Relaxed structures: Zn0.5Cd0.5Se/MgS0.3125Se0.6875 on InP(001)

Each layer is strained to the substrate's lattice, and an alloy is one quasirandom cell.

A superlattice of the two layers (Cd12Mg24S9Se39Zn12), relaxed in r2SCAN:
96
Lattice="8.3226 0 0 0 8.3226 0 0 0 34.9537" pbc="T T T"
Zn 0.029 0.017 0.7
Cd 0.042 4.153 0.682
Cd 4.118 4.203 0.748
Cd 4.133 8.287 0.801
Se 6.382 0.089 2.176
Se 6.26 4.071 2.275
Se 1.939 8.31 2.274
Se 2.06 4.178 2.391
Zn 2.043 2.047 3.663
Zn 6.287 2.048 3.657
Zn 2.028 6.278 3.702
Cd 6.305 6.275 3.725
Se 4.163 1.962 4.951
Se 0.005 2.081 5.083
Se 4.044 6.348 5.096
Se 0.132 6.233 5.249
Zn 0.038 0.044 6.502
Zn 4.125 0.039 6.486
Zn 0.036 4.106 6.527
Cd 4.115 4.107 6.509
Se 6.242 0.007 7.776
Se 2.082 0.125 7.906
Se 6.354 4.16 7.917
Se 1.959 4.047 8.049
Zn 2.045 2.039 9.458
Cd 6.299 2.032 9.475
Cd 2.035 6.296 9.456
Cd 6.299 6.297 9.462
Se 4.05 2.075 10.86
Se 0.131 1.944 11.014
Se 4.166 6.238 11.001
Se 0.005 6.364 11.155
Cd 4.11 0.045 12.546
Cd 0.04 4.109 12.541
Cd 4.112 4.106 12.543
Zn 0.042 0.038 12.588
Se 6.336 0.142 13.978
Se 1.982 0.008 14.118
Se 6.236 4.036 14.098
Se 2.078 4.155 14.22
Zn 6.263 2.049 15.53
Zn 2.06 2.055 15.531
Zn 2.059 6.269 15.51
Cd 6.242 6.291 15.475
Se 4.158 2.032 16.874
Se 0.002 2.053 16.915
Se 0.096 6.268 16.972
Se 4.046 6.283 16.955
Mg 4.141 4.14 18.357
Mg 0.014 4.154 18.379
Mg 0.07 0.005 18.469
Mg 4.084 0.018 18.476
Se 6.239 4.174 19.841
S 2.07 0 19.903
Se 2.078 4.156 19.875
Se 6.247 8.309 19.882
Mg 2.018 2.025 21.288
Mg 6.304 2.096 21.331
Mg 2.077 6.292 21.312
Mg 6.242 6.225 21.382
S 0.017 2.086 22.713
Se 4.145 2.088 22.706
S 0.022 6.235 22.693
S 4.137 6.235 22.689
Mg 0.003 8.315 24.03
Mg 0.068 4.168 24.068
Mg 4.094 4.227 24.12
Mg 4.158 8.257 24.08
S 2.069 4.172 25.516
Se 6.253 4.171 25.515
Se 2.069 8.313 25.538
Se 6.253 8.313 25.531
Mg 2.087 2.152 26.94
Mg 6.236 2.083 27.013
Mg 2.08 6.171 26.954
Mg 6.241 6.239 27.025
Se 0.024 2.086 28.468
Se 4.138 2.094 28.491
Se 0.022 6.236 28.463
Se 4.138 6.229 28.489
Mg 0 4.171 29.952
Mg 4.163 4.163 30.012
Mg 0.073 8.312 29.955
Mg 4.09 8.321 29.987
S 2.065 8.301 31.395
Se 6.259 8.306 31.381
Se 2.049 4.186 31.471
Se 6.276 4.181 31.481
Mg 1.996 1.991 32.797
Mg 6.339 2.042 32.887
Mg 2.058 6.337 32.893
Mg 6.269 6.286 32.958
Se 4.136 2.064 34.171
S 4.146 6.263 34.201
S 0.04 1.953 34.279
S 0.022 6.376 34.308
